Relaxed structures from a DFT study of an adlayer of atomic H on Al/Ru-terminated RuAl(110)

They can include metastable forms and reference structures, such as a clean host or a free molecule. Learned potentials proposed many of the starting structures, and made any amorphous part.

A slab (Al32H16Ru32), relaxed in rev-vdW-DF2 with the first 32 atoms held:
80
Lattice="10.3674 0 0 -3.4558 9.7744 0 0 0 20" pbc="T T F"
Ru 0.864 1.222 6
Al 3.456 1.222 6
Ru 6.048 1.222 6
Al 8.639 1.222 6
Al 0 3.665 6
Ru 2.592 3.665 6
Al 5.184 3.665 6
Ru 7.776 3.665 6
Ru -0.864 6.109 6
Al 1.728 6.109 6
Ru 4.32 6.109 6
Al 6.912 6.109 6
Al -1.728 8.553 6
Ru 0.864 8.553 6
Al 3.456 8.553 6
Ru 6.048 8.553 6
Al 0 0 8.116
Ru 2.592 0 8.116
Al 5.184 0 8.116
Ru 7.776 0 8.116
Ru -0.864 2.444 8.116
Al 1.728 2.444 8.116
Ru 4.32 2.444 8.116
Al 6.912 2.444 8.116
Al -1.728 4.887 8.116
Ru 0.864 4.887 8.116
Al 3.456 4.887 8.116
Ru 6.048 4.887 8.116
Ru -2.592 7.331 8.116
Al 0 7.331 8.116
Ru 2.592 7.331 8.116
Al 5.184 7.331 8.116
Ru 0.867 1.221 10.202
Al 3.468 1.217 10.235
Ru 6.045 1.229 10.203
Al 8.653 1.21 10.22
Al 0.006 3.657 10.234
Ru 2.579 3.677 10.221
Al 5.186 3.661 10.229
Ru 7.772 3.663 10.196
Ru -0.87 6.108 10.204
Al 1.725 6.101 10.239
Ru 4.313 6.112 10.199
Al 6.919 6.105 10.225
Al -1.717 8.547 10.231
Ru 0.874 8.552 10.207
Al 3.459 8.554 10.231
Ru 6.042 8.557 10.21
Al 5.185 0.011 12.247
Al -0.022 7.352 12.217
Al 0.023 0.003 12.272
Al 1.718 2.415 12.272
Al 6.908 2.452 12.269
Al 3.454 4.91 12.314
Al 8.62 4.872 12.256
Al 5.18 7.327 12.29
Ru 2.584 0.014 12.426
Ru 7.716 0.037 12.406
Ru 9.461 2.438 12.398
Ru 4.261 2.499 12.399
Ru 0.765 4.909 12.437
Ru 6.024 4.914 12.399
Ru 7.721 7.368 12.395
Ru 2.6 7.285 12.452
H 3.875 0.951 13.343
H 5.611 3.395 13.333
H 7.316 5.797 13.331
H 1.351 6.364 13.338
H -1.322 8.253 13.345
H 9.108 0.935 13.356
H 0.393 3.263 13.351
H 3.678 8.418 13.367
H 1.642 0.679 13.621
H 6.801 0.786 13.578
H 8.507 3.093 13.593
H 3.273 3.216 13.557
H -0.346 5.327 13.595
H 6.733 8.059 13.562
H 5.21 5.526 13.679
H 3.266 6.471 13.709

A slab (Al32H18Ru32), relaxed in rev-vdW-DF2 with the first 32 atoms held:
82
Lattice="10.3674 0 0 -3.4558 9.7744 0 0 0 20" pbc="T T F"
Ru 0.864 1.222 6
Al 3.456 1.222 6
Ru 6.048 1.222 6
Al 8.639 1.222 6
Al 0 3.665 6
Ru 2.592 3.665 6
Al 5.184 3.665 6
Ru 7.776 3.665 6
Ru -0.864 6.109 6
Al 1.728 6.109 6
Ru 4.32 6.109 6
Al 6.912 6.109 6
Al -1.728 8.553 6
Ru 0.864 8.553 6
Al 3.456 8.553 6
Ru 6.048 8.553 6
Al 0 0 8.116
Ru 2.592 0 8.116
Al 5.184 0 8.116
Ru 7.776 0 8.116
Ru -0.864 2.444 8.116
Al 1.728 2.444 8.116
Ru 4.32 2.444 8.116
Al 6.912 2.444 8.116
Al -1.728 4.887 8.116
Ru 0.864 4.887 8.116
Al 3.456 4.887 8.116
Ru 6.048 4.887 8.116
Ru -2.592 7.331 8.116
Al 0 7.331 8.116
Ru 2.592 7.331 8.116
Al 5.184 7.331 8.116
Ru 0.86 1.22 10.201
Al 3.466 1.215 10.229
Ru 6.057 1.225 10.209
Al 8.643 1.216 10.245
Al 0.015 3.655 10.196
Ru 2.592 3.67 10.201
Al 5.192 3.664 10.23
Ru 7.772 3.668 10.199
Ru -0.868 6.112 10.199
Al 1.734 6.107 10.245
Ru 4.304 6.13 10.229
Al 6.912 6.109 10.23
Al -1.724 8.545 10.23
Ru 0.864 8.543 10.209
Ru 6.023 8.56 10.229
Al 3.453 8.555 10.268
Al 5.161 0.016 12.202
Al 0.013 0.008 12.281
Al 1.751 2.428 12.275
Al 6.926 2.445 12.265
Al 3.452 4.872 12.281
Al 8.624 4.899 12.274
Al 0.003 7.316 12.265
Ru 2.553 0.022 12.402
Ru -0.874 2.525 12.37
Ru 4.286 2.473 12.402
Ru 0.784 4.869 12.37
Ru 6.01 4.916 12.403
Al 5.167 7.343 12.365
Ru 7.736 7.357 12.403
Ru 7.768 0.035 12.541
Ru 2.556 7.325 12.541
H 3.884 0.919 13.336
H 9.079 1.08 13.31
H 5.619 3.381 13.331
H 2.008 5.741 13.311
H 7.319 5.821 13.339
H -1.315 8.237 13.331
H 3.104 8.801 13.344
H 0.477 3.328 13.375
H 1.611 0.68 13.607
H 3.352 3.141 13.608
H 8.568 3.196 13.578
H -0.156 5.519 13.579
H 5.148 5.515 13.667
H 6.883 7.971 13.666
H 7.039 0.857 13.759
H 1.538 7.739 13.759
H 3.369 6.963 13.897
H 4.925 9.164 13.898

A slab (Al32H18Ru32), relaxed in rev-vdW-DF2 with the first 32 atoms held:
82
Lattice="10.3674 0 0 -3.4558 9.7744 0 0 0 20" pbc="T T F"
Ru 0.864 1.222 6
Al 3.456 1.222 6
Ru 6.048 1.222 6
Al 8.639 1.222 6
Al 0 3.665 6
Ru 2.592 3.665 6
Al 5.184 3.665 6
Ru 7.776 3.665 6
Ru -0.864 6.109 6
Al 1.728 6.109 6
Ru 4.32 6.109 6
Al 6.912 6.109 6
Al -1.728 8.553 6
Ru 0.864 8.553 6
Al 3.456 8.553 6
Ru 6.048 8.553 6
Al 0 0 8.116
Ru 2.592 0 8.116
Al 5.184 0 8.116
Ru 7.776 0 8.116
Ru -0.864 2.444 8.116
Al 1.728 2.444 8.116
Ru 4.32 2.444 8.116
Al 6.912 2.444 8.116
Al -1.728 4.887 8.116
Ru 0.864 4.887 8.116
Al 3.456 4.887 8.116
Ru 6.048 4.887 8.116
Ru -2.592 7.331 8.116
Al 0 7.331 8.116
Ru 2.592 7.331 8.116
Al 5.184 7.331 8.116
Ru 0.867 1.232 10.216
Al 3.461 1.218 10.236
Ru 6.039 1.212 10.201
Al 8.644 1.219 10.233
Al 0.008 3.66 10.246
Ru 2.583 3.659 10.216
Al 5.192 3.66 10.232
Ru 7.782 3.676 10.201
Ru -0.872 6.099 10.201
Al 1.732 6.106 10.233
Ru 4.323 6.12 10.216
Al 6.917 6.105 10.236
Al -1.72 8.547 10.232
Al 3.463 8.547 10.246
Ru 6.039 8.546 10.216
Ru 0.87 8.563 10.201
Al 6.925 2.434 12.235
Al 0.013 7.321 12.235
Al -1.686 4.858 12.305
Al 3.458 4.886 12.305
Al 1.769 9.745 12.305
Al -3.454 9.773 12.305
Ru 2.56 0.03 12.395
Ru 7.757 0.003 12.409
Al 1.687 2.472 12.416
Ru 4.28 2.464 12.395
Ru 9.494 2.46 12.409
Ru 0.846 4.89 12.409
Ru 6.016 4.918 12.395
Ru 2.583 7.347 12.409
Al 5.143 7.359 12.416
Ru 7.736 7.351 12.395
H 3.888 0.917 13.32
H 8.803 1.106 13.337
H 5.623 3.355 13.301
H 7.343 5.804 13.321
H 1.891 5.994 13.338
H -1.289 8.242 13.301
H 6.789 0.472 13.66
H 1.729 0.59 13.696
H 0.037 2.204 13.743
H 3.478 3.06 13.697
H 8.73 3.217 13.66
H 1.391 4.118 13.744
H -0.123 5.359 13.66
H 5.185 5.477 13.696
H 3.494 7.091 13.743
H 6.932 7.948 13.696
H 1.819 8.104 13.66
H 4.846 9.005 13.743

A slab (Al32H18Ru32), relaxed in rev-vdW-DF2 with the first 32 atoms held:
82
Lattice="10.3674 0 0 -3.4558 9.7744 0 0 0 20" pbc="T T F"
Ru 0.864 1.222 6
Al 3.456 1.222 6
Ru 6.048 1.222 6
Al 8.639 1.222 6
Al 0 3.665 6
Ru 2.592 3.665 6
Al 5.184 3.665 6
Ru 7.776 3.665 6
Ru -0.864 6.109 6
Al 1.728 6.109 6
Ru 4.32 6.109 6
Al 6.912 6.109 6
Al -1.728 8.553 6
Ru 0.864 8.553 6
Al 3.456 8.553 6
Ru 6.048 8.553 6
Al 0 0 8.116
Ru 2.592 0 8.116
Al 5.184 0 8.116
Ru 7.776 0 8.116
Ru -0.864 2.444 8.116
Al 1.728 2.444 8.116
Ru 4.32 2.444 8.116
Al 6.912 2.444 8.116
Al -1.728 4.887 8.116
Ru 0.864 4.887 8.116
Al 3.456 4.887 8.116
Ru 6.048 4.887 8.116
Ru -2.592 7.331 8.116
Al 0 7.331 8.116
Ru 2.592 7.331 8.116
Al 5.184 7.331 8.116
Ru 0.852 1.239 10.225
Al 3.459 1.226 10.23
Ru 6.058 1.222 10.214
Al -0.004 3.664 10.243
Ru 2.589 3.667 10.213
Al 5.189 3.662 10.235
Ru 7.779 3.655 10.214
Ru -0.869 6.112 10.187
Al 1.721 6.114 10.2
Ru 4.317 6.111 10.213
Al 6.909 6.104 10.23
Al -1.732 8.555 10.228
Ru 0.859 8.556 10.186
Al 3.456 8.557 10.243
Ru 6.027 8.558 10.225
Al 8.641 1.22 10.266
Al -1.722 4.913 12.207
Al -0.023 7.346 12.21
Al 1.705 9.76 12.207
Al 6.926 2.433 12.271
Al -3.433 9.758 12.284
Ru 2.567 0.023 12.404
Al 1.726 2.456 12.373
Ru 4.289 2.46 12.402
Ru 0.909 4.912 12.374
Al 3.463 4.882 12.394
Ru 6.022 4.91 12.402
Ru 2.583 7.28 12.373
Al 5.171 7.329 12.373
Ru 7.745 7.346 12.404
Ru -0.866 2.479 12.536
Ru 4.286 9.765 12.537
H 3.9 0.91 13.329
H 8.982 0.979 13.332
H 5.62 3.356 13.321
H -0.321 4.062 13.311
H 7.353 5.794 13.329
H 1.24 6.454 13.334
H -1.309 8.256 13.325
H 2.975 8.723 13.311
H 1.737 0.602 13.697
H 3.479 3.024 13.712
H 1.691 4.391 13.713
H 5.219 5.485 13.712
H 3.336 6.716 13.713
H 6.922 7.936 13.697
H 7.028 0.756 13.79
H 8.543 2.897 13.791
H 0.024 2.135 13.857
H 4.906 9.042 13.858

A slab (Al32H18Ru32), relaxed in rev-vdW-DF2 with the first 32 atoms held:
82
Lattice="10.3674 0 0 -3.4558 9.7744 0 0 0 20" pbc="T T F"
Ru 0.864 1.222 6
Al 3.456 1.222 6
Ru 6.048 1.222 6
Al 8.639 1.222 6
Al 0 3.665 6
Ru 2.592 3.665 6
Al 5.184 3.665 6
Ru 7.776 3.665 6
Ru -0.864 6.109 6
Al 1.728 6.109 6
Ru 4.32 6.109 6
Al 6.912 6.109 6
Al -1.728 8.553 6
Ru 0.864 8.553 6
Al 3.456 8.553 6
Ru 6.048 8.553 6
Al 0 0 8.116
Ru 2.592 0 8.116
Al 5.184 0 8.116
Ru 7.776 0 8.116
Ru -0.864 2.444 8.116
Al 1.728 2.444 8.116
Ru 4.32 2.444 8.116
Al 6.912 2.444 8.116
Al -1.728 4.887 8.116
Ru 0.864 4.887 8.116
Al 3.456 4.887 8.116
Ru 6.048 4.887 8.116
Ru -2.592 7.331 8.116
Al 0 7.331 8.116
Ru 2.592 7.331 8.116
Al 5.184 7.331 8.116
Ru 0.871 1.217 10.2
Al 3.482 1.232 10.227
Ru 6.051 1.24 10.227
Al 8.649 1.226 10.236
Al 5.161 3.65 10.233
Al -0.001 3.655 10.236
Ru 2.583 3.658 10.213
Ru 7.761 3.676 10.21
Ru -0.88 6.1 10.227
Al 1.732 6.107 10.227
Ru 4.325 6.105 10.191
Al 6.919 6.135 10.233
Al -1.729 8.524 10.228
Al 3.459 8.549 10.227
Ru 0.853 8.56 10.207
Ru 6.052 8.564 10.213
Al 3.44 4.914 12.205
Al 5.153 7.337 12.205
Al 0.003 0.001 12.276
Al 1.728 2.441 12.276
Al 0.014 7.313 12.271
Al 1.75 9.767 12.271
Ru 2.554 0.026 12.357
Ru 7.746 0.026 12.403
Al 6.902 2.449 12.382
Ru 9.469 2.469 12.409
Ru 0.83 4.907 12.403
Ru 6.061 4.877 12.364
Al 8.631 4.894 12.383
Ru 2.556 7.357 12.412
Ru 4.292 2.454 12.556
Ru 7.756 7.352 12.556
H 3.806 0.897 13.32
H 9.074 0.935 13.336
H 0.415 3.352 13.336
H 4.804 4.051 13.309
H 2.143 5.799 13.338
H 6.421 6.338 13.309
H -1.305 8.33 13.32
H 3.887 8.265 13.338
H 1.669 0.652 13.612
H 1.613 8.024 13.614
H 6.879 0.634 13.664
H 8.652 3.047 13.71
H -0.032 5.522 13.664
H 3.271 2.826 13.781
H 6.76 4.382 13.755
H 7.066 8.19 13.781
H 5.173 2.189 13.893
H -2.068 6.609 13.893

A slab (Al32H22Ru32), relaxed in rev-vdW-DF2 with the first 32 atoms held:
86
Lattice="10.3674 0 0 -3.4558 9.7744 0 0 0 20" pbc="T T F"
Ru 0.864 1.222 6
Al 3.456 1.222 6
Ru 6.048 1.222 6
Al 8.639 1.222 6
Al 0 3.665 6
Ru 2.592 3.665 6
Al 5.184 3.665 6
Ru 7.776 3.665 6
Ru -0.864 6.109 6
Al 1.728 6.109 6
Ru 4.32 6.109 6
Al 6.912 6.109 6
Al -1.728 8.553 6
Ru 0.864 8.553 6
Al 3.456 8.553 6
Ru 6.048 8.553 6
Al 0 0 8.116
Ru 2.592 0 8.116
Al 5.184 0 8.116
Ru 7.776 0 8.116
Ru -0.864 2.444 8.116
Al 1.728 2.444 8.116
Ru 4.32 2.444 8.116
Al 6.912 2.444 8.116
Al -1.728 4.887 8.116
Ru 0.864 4.887 8.116
Al 3.456 4.887 8.116
Ru 6.048 4.887 8.116
Ru -2.592 7.331 8.116
Al 0 7.331 8.116
Ru 2.592 7.331 8.116
Al 5.184 7.331 8.116
Ru 0.856 1.223 10.219
Al 3.462 1.233 10.237
Ru 6.058 1.236 10.227
Al -0.006 3.654 10.237
Ru 2.6 3.664 10.218
Ru 7.765 3.651 10.227
Ru -0.854 6.123 10.195
Al 1.726 6.11 10.228
Ru 4.324 6.102 10.218
Al 6.903 6.1 10.237
Ru 0.854 8.539 10.194
Al -1.726 8.551 10.228
Al 3.464 8.562 10.237
Ru 6.043 8.56 10.219
Al 8.642 1.22 10.263
Al 5.181 3.667 10.263
Al -1.723 4.894 12.197
Al 1.723 9.768 12.197
Al 1.728 2.443 12.304
Al 6.911 2.444 12.341
Al 3.391 4.933 12.295
Al 5.184 7.331 12.304
Al -3.391 9.729 12.295
Ru 0.86 4.91 12.39
Ru -2.57 7.335 12.391
Al 0 7.331 12.389
Ru 2.569 7.327 12.39
Ru -0.86 9.752 12.391
Ru -0.851 2.441 12.532
Ru 4.306 2.446 12.532
Ru 6.041 4.9 12.532
Ru 4.326 9.763 12.532
H 3.718 0.957 13.321
H 8.994 0.971 13.347
H -0.261 3.93 13.321
H 4.829 3.917 13.347
H 7.248 5.95 13.321
H 3.12 8.711 13.321
H 1.686 0.411 13.681
H 1.768 4.479 13.684
H 0.321 5.712 13.706
H 3.277 6.614 13.683
H -1.636 7.096 13.708
H 1.634 7.568 13.706
H 7.085 8.048 13.681
H -0.325 8.952 13.709
H 7.095 0.684 13.831
H 5.189 2.033 13.833
H 0.071 2.074 13.822
H 3.382 2.815 13.819
H 8.631 2.857 13.831
H 6.725 4.205 13.833
H 5.385 5.648 13.819
H 4.98 9.016 13.821

A slab (Al32H22Ru32), relaxed in rev-vdW-DF2 with the first 32 atoms held:
86
Lattice="10.3674 0 0 -3.4558 9.7744 0 0 0 20" pbc="T T F"
Ru 0.864 1.222 6
Al 3.456 1.222 6
Ru 6.048 1.222 6
Al 8.639 1.222 6
Al 0 3.665 6
Ru 2.592 3.665 6
Al 5.184 3.665 6
Ru 7.776 3.665 6
Ru -0.864 6.109 6
Al 1.728 6.109 6
Ru 4.32 6.109 6
Al 6.912 6.109 6
Al -1.728 8.553 6
Ru 0.864 8.553 6
Al 3.456 8.553 6
Ru 6.048 8.553 6
Al 0 0 8.116
Ru 2.592 0 8.116
Al 5.184 0 8.116
Ru 7.776 0 8.116
Ru -0.864 2.444 8.116
Al 1.728 2.444 8.116
Ru 4.32 2.444 8.116
Al 6.912 2.444 8.116
Al -1.728 4.887 8.116
Ru 0.864 4.887 8.116
Al 3.456 4.887 8.116
Ru 6.048 4.887 8.116
Ru -2.592 7.331 8.116
Al 0 7.331 8.116
Ru 2.592 7.331 8.116
Al 5.184 7.331 8.116
Ru 0.873 1.216 10.22
Ru 6.022 1.214 10.211
Al 8.636 1.224 10.225
Al -0.001 3.666 10.238
Ru 2.601 3.651 10.212
Al 5.184 3.665 10.238
Ru 7.774 3.692 10.211
Ru -0.882 6.104 10.219
Al 1.734 6.105 10.224
Ru 4.336 6.106 10.212
Ru 6.056 8.546 10.22
Al -1.727 8.552 10.246
Ru 0.863 8.571 10.219
Al 3.455 8.554 10.238
Al 3.451 1.22 10.253
Al 6.911 6.114 10.253
Al 6.937 2.426 12.193
Al 0.047 7.298 12.234
Al 10.354 0.009 12.305
Al 1.658 2.49 12.288
Al 3.466 4.88 12.261
Al 5.116 7.381 12.288
Ru 7.762 0.001 12.412
Ru -0.869 2.457 12.412
Al -1.693 4.865 12.372
Ru 0.863 4.877 12.407
Ru 2.601 7.335 12.407
Al 1.761 9.749 12.371
Ru 2.593 0.002 12.51
Ru 4.319 2.443 12.508
Ru 6.048 4.889 12.508
Ru 7.774 7.329 12.51
H 8.422 1.375 13.333
H 3.089 1.48 13.317
H 5.558 3.401 13.31
H 1.994 5.92 13.313
H 6.546 6.369 13.317
H -1.349 8.285 13.307
H 6.806 0.238 13.719
H 0.024 2 13.705
H 8.956 3.278 13.719
H 1.401 4.033 13.702
H -0.006 5.345 13.712
H 3.576 7.11 13.702
H 1.87 7.998 13.712
H 5.034 9.085 13.704
H 1.679 0.381 13.8
H 4.974 1.745 13.822
H 3.638 3.192 13.782
H 6.924 4.503 13.822
H 5.115 5.281 13.782
H -1.94 6.616 13.816
H 7.112 8.064 13.8
H 0.027 9.398 13.816

A slab (Al32H22Ru32), relaxed in rev-vdW-DF2 with the first 32 atoms held:
86
Lattice="10.3674 0 0 -3.4558 9.7744 0 0 0 20" pbc="T T F"
Ru 0.864 1.222 6
Al 3.456 1.222 6
Ru 6.048 1.222 6
Al 8.639 1.222 6
Al 0 3.665 6
Ru 2.592 3.665 6
Al 5.184 3.665 6
Ru 7.776 3.665 6
Ru -0.864 6.109 6
Al 1.728 6.109 6
Ru 4.32 6.109 6
Al 6.912 6.109 6
Al -1.728 8.553 6
Ru 0.864 8.553 6
Al 3.456 8.553 6
Ru 6.048 8.553 6
Al 0 0 8.116
Ru 2.592 0 8.116
Al 5.184 0 8.116
Ru 7.776 0 8.116
Ru -0.864 2.444 8.116
Al 1.728 2.444 8.116
Ru 4.32 2.444 8.116
Al 6.912 2.444 8.116
Al -1.728 4.887 8.116
Ru 0.864 4.887 8.116
Al 3.456 4.887 8.116
Ru 6.048 4.887 8.116
Ru -2.592 7.331 8.116
Al 0 7.331 8.116
Ru 2.592 7.331 8.116
Al 5.184 7.331 8.116
Ru 0.873 1.211 10.197
Al 3.46 1.226 10.242
Ru 6.03 1.227 10.217
Al 8.649 1.215 10.194
Al 0.003 3.668 10.236
Ru 2.597 3.677 10.231
Al 5.181 3.667 10.245
Ru 7.765 3.68 10.217
Ru -0.875 6.1 10.229
Ru 4.31 6.1 10.231
Al 6.909 6.104 10.242
Al 3.454 8.549 10.236
Ru 6.061 8.548 10.197
Al -1.724 8.55 10.235
Ru 0.868 8.566 10.229
Al 1.726 6.111 10.26
Al 1.698 2.44 12.193
Al 0.004 7.328 12.199
Al 5.177 7.359 12.193
Al -3.432 9.758 12.245
Al 5.197 0.002 12.336
Al 6.934 2.428 12.278
Al 3.445 4.894 12.326
Al 8.642 4.874 12.337
Ru 7.776 0.051 12.374
Ru 9.454 2.425 12.375
Ru 2.582 0.011 12.521
Ru 4.317 2.443 12.52
Ru 0.847 4.868 12.55
Ru 6.048 4.89 12.52
Ru 7.762 7.337 12.521
Ru 2.604 7.352 12.55
H 9.122 0.88 13.339
H 0.317 3.262 13.321
H 5.506 3.438 13.346
H 1.373 6.359 13.349
H -1.404 8.324 13.349
H 3.941 8.387 13.321
H 3.129 1.461 13.351
H 6.578 6.338 13.351
H 7.034 0.617 13.718
H 8.671 2.934 13.718
H 6.998 8.106 13.748
H 1.607 0.472 13.751
H 5.006 1.728 13.808
H 3.626 3.154 13.81
H 6.953 4.479 13.808
H -0.116 5.225 13.817
H 5.148 5.305 13.81
H 1.947 8.138 13.819
H 1.705 4.496 13.875
H -1.952 6.686 13.858
H 3.242 6.664 13.874
H -0.039 9.385 13.857

A slab (Al32H22Ru32), relaxed in rev-vdW-DF2 with the first 32 atoms held:
86
Lattice="10.3674 0 0 -3.4558 9.7744 0 0 0 20" pbc="T T F"
Ru 0.864 1.222 6
Al 3.456 1.222 6
Ru 6.048 1.222 6
Al 8.639 1.222 6
Al 0 3.665 6
Ru 2.592 3.665 6
Al 5.184 3.665 6
Ru 7.776 3.665 6
Ru -0.864 6.109 6
Al 1.728 6.109 6
Ru 4.32 6.109 6
Al 6.912 6.109 6
Al -1.728 8.553 6
Ru 0.864 8.553 6
Al 3.456 8.553 6
Ru 6.048 8.553 6
Al 0 0 8.116
Ru 2.592 0 8.116
Al 5.184 0 8.116
Ru 7.776 0 8.116
Ru -0.864 2.444 8.116
Al 1.728 2.444 8.116
Ru 4.32 2.444 8.116
Al 6.912 2.444 8.116
Al -1.728 4.887 8.116
Ru 0.864 4.887 8.116
Al 3.456 4.887 8.116
Ru 6.048 4.887 8.116
Ru -2.592 7.331 8.116
Al 0 7.331 8.116
Ru 2.592 7.331 8.116
Al 5.184 7.331 8.116
Ru 0.862 1.22 10.226
Al 3.465 1.229 10.24
Ru 6.054 1.207 10.223
Al 8.641 1.226 10.246
Al -0.003 3.658 10.249
Ru 2.571 3.672 10.212
Al 5.165 3.663 10.204
Ru 7.79 3.664 10.215
Ru -0.868 6.09 10.225
Al 1.726 6.11 10.235
Ru 4.313 6.11 10.2
Al 6.917 6.128 10.226
Al -1.733 8.537 10.243
Ru 0.884 8.558 10.215
Al 3.458 8.555 10.245
Ru 6.049 8.569 10.225
Al 3.436 4.898 12.247
Al -0.009 7.338 12.194
Al 5.19 7.318 12.194
Al 1.797 2.397 12.279
Al 6.873 2.464 12.263
Al 8.636 4.888 12.349
Al -3.441 9.765 12.318
Al 5.157 0.027 12.357
Ru 4.319 2.467 12.424
Ru 6.074 4.859 12.363
Ru -0.838 9.768 12.41
Ru 7.767 0.003 12.515
Ru -0.857 2.44 12.515
Ru 0.867 4.885 12.511
Ru 2.609 7.323 12.519
Ru 7.752 7.315 12.556
H 8.298 1.466 13.333
H 0.365 3.409 13.324
H 4.806 3.965 13.306
H 1.381 6.35 13.332
H 6.454 6.301 13.329
H -1.373 8.356 13.327
H 3.78 8.335 13.353
H 1.87 0.652 13.707
H 5.103 1.857 13.723
H 3.325 2.563 13.715
H 6.794 4.319 13.728
H 3.368 6.546 13.746
H 0.14 9.561 13.709
H 6.875 0.41 13.812
H -0.19 1.723 13.812
H 8.838 3.165 13.807
H 1.807 4.471 13.774
H -0.004 5.275 13.828
H -1.952 6.553 13.834
H 5.22 9.363 13.798
H 1.955 7.969 13.858
H 7.15 8.05 13.871

A slab (Al32H24Ru32), relaxed in rev-vdW-DF2 with the first 32 atoms held:
88
Lattice="10.3674 0 0 -3.4558 9.7744 0 0 0 20" pbc="T T F"
Ru 0.864 1.222 6
Al 3.456 1.222 6
Ru 6.048 1.222 6
Al 8.639 1.222 6
Al 0 3.665 6
Ru 2.592 3.665 6
Al 5.184 3.665 6
Ru 7.776 3.665 6
Ru -0.864 6.109 6
Al 1.728 6.109 6
Ru 4.32 6.109 6
Al 6.912 6.109 6
Al -1.728 8.553 6
Ru 0.864 8.553 6
Al 3.456 8.553 6
Ru 6.048 8.553 6
Al 0 0 8.116
Ru 2.592 0 8.116
Al 5.184 0 8.116
Ru 7.776 0 8.116
Ru -0.864 2.444 8.116
Al 1.728 2.444 8.116
Ru 4.32 2.444 8.116
Al 6.912 2.444 8.116
Al -1.728 4.887 8.116
Ru 0.864 4.887 8.116
Al 3.456 4.887 8.116
Ru 6.048 4.887 8.116
Ru -2.592 7.331 8.116
Al 0 7.331 8.116
Ru 2.592 7.331 8.116
Al 5.184 7.331 8.116
Ru 0.856 1.212 10.225
Al 3.455 1.222 10.236
Ru 6.039 1.212 10.224
Al 8.639 1.222 10.236
Al -0.001 3.666 10.236
Ru 2.598 3.676 10.225
Al 5.182 3.666 10.236
Ru 7.782 3.676 10.224
Ru -0.872 6.099 10.224
Al 1.727 6.109 10.236
Ru 4.311 6.099 10.225
Al 6.911 6.109 10.236
Al -1.729 8.553 10.236
Ru 0.87 8.563 10.224
Al 3.454 8.553 10.236
Ru 6.054 8.563 10.225
Al 1.726 2.444 12.184
Al 6.91 2.444 12.182
Al -0.002 7.331 12.182
Al 5.182 7.331 12.184
Al 5.182 0 12.312
Al 10.366 0 12.313
Al 3.454 4.888 12.313
Al 8.638 4.888 12.311
Ru 2.591 -0.001 12.525
Ru 7.773 0 12.525
Ru 4.319 2.444 12.525
Ru 9.501 2.444 12.525
Ru 0.861 4.888 12.525
Ru 6.047 4.887 12.525
Ru 2.589 7.331 12.525
Ru 7.774 7.331 12.525
H 3.112 1.464 13.346
H 8.29 1.468 13.345
H 0.34 3.423 13.347
H 5.529 3.421 13.346
H 1.38 6.354 13.345
H 6.568 6.351 13.346
H -1.382 8.307 13.346
H 3.797 8.31 13.346
H 1.69 0.407 13.816
H 6.872 0.408 13.815
H -0.183 1.732 13.817
H 5.004 1.73 13.815
H 3.635 3.156 13.817
H 8.815 3.158 13.815
H 1.76 4.48 13.818
H 6.948 4.479 13.815
H -0.041 5.296 13.815
H 5.147 5.295 13.817
H -1.909 6.618 13.816
H 3.273 6.619 13.817
H 1.904 8.044 13.815
H 7.09 8.043 13.816
H 0.035 9.366 13.816
H 5.217 9.368 13.817

A slab (Al32H24Ru32), relaxed in rev-vdW-DF2 with the first 32 atoms held:
88
Lattice="10.3674 0 0 -3.4558 9.7744 0 0 0 20" pbc="T T F"
Ru 0.864 1.222 6
Al 3.456 1.222 6
Ru 6.048 1.222 6
Al 8.639 1.222 6
Al 0 3.665 6
Ru 2.592 3.665 6
Al 5.184 3.665 6
Ru 7.776 3.665 6
Ru -0.864 6.109 6
Al 1.728 6.109 6
Ru 4.32 6.109 6
Al 6.912 6.109 6
Al -1.728 8.553 6
Ru 0.864 8.553 6
Al 3.456 8.553 6
Ru 6.048 8.553 6
Al 0 0 8.116
Ru 2.592 0 8.116
Al 5.184 0 8.116
Ru 7.776 0 8.116
Ru -0.864 2.444 8.116
Al 1.728 2.444 8.116
Ru 4.32 2.444 8.116
Al 6.912 2.444 8.116
Al -1.728 4.887 8.116
Ru 0.864 4.887 8.116
Al 3.456 4.887 8.116
Ru 6.048 4.887 8.116
Ru -2.592 7.331 8.116
Al 0 7.331 8.116
Ru 2.592 7.331 8.116
Al 5.184 7.331 8.116
Al 8.603 1.121 10.196
Ru 0.843 1.222 10.243
Ru 6.035 1.212 10.239
Al 0.082 3.732 10.198
Ru 2.609 3.672 10.233
Al 5.176 3.661 10.238
Ru 7.788 3.67 10.229
Ru -0.863 6.096 10.223
Al 1.733 6.116 10.242
Ru 4.312 6.117 10.226
Al 6.917 6.108 10.227
Ru 6.045 8.541 10.229
Al -1.726 8.565 10.239
Ru 0.87 8.566 10.228
Al 3.449 1.222 10.255
Al 3.453 8.549 10.251
H 9.024 2.792 10.954
Al 1.733 2.446 12.21
Al 6.859 2.447 12.233
Al -0.025 7.35 12.198
Al 5.173 0.003 12.325
Al 3.462 4.895 12.309
Al 5.245 7.28 12.293
Al 6.908 9.76 12.312
Ru 6.06 4.894 12.411
Al 8.612 4.945 12.388
Ru 7.768 7.325 12.411
Ru 7.782 0.006 12.533
Ru 0.852 4.893 12.535
Ru 2.594 7.332 12.517
Ru 2.58 0.005 12.551
Ru 4.307 2.456 12.554
Ru 9.496 2.455 12.627
H 1.369 6.378 13.331
H 3.819 8.295 13.326
H 3.163 1.425 13.4
H 8.261 1.463 13.392
H 0.35 3.454 13.402
H 5.426 3.584 13.373
H -1.525 8.325 13.36
H 7 4.623 13.72
H 5.358 5.632 13.693
H -2.048 6.524 13.727
H 6.853 7.756 13.698
H 1.688 0.413 13.848
H 6.887 0.374 13.838
H 5.05 1.775 13.833
H 1.774 4.497 13.815
H -0.027 5.327 13.833
H 3.268 6.599 13.802
H 1.93 8.046 13.818
H 0.015 9.317 13.833
H 5.25 9.358 13.804
H -0.188 1.764 13.924
H 3.62 3.146 13.856
H 8.812 3.175 13.91
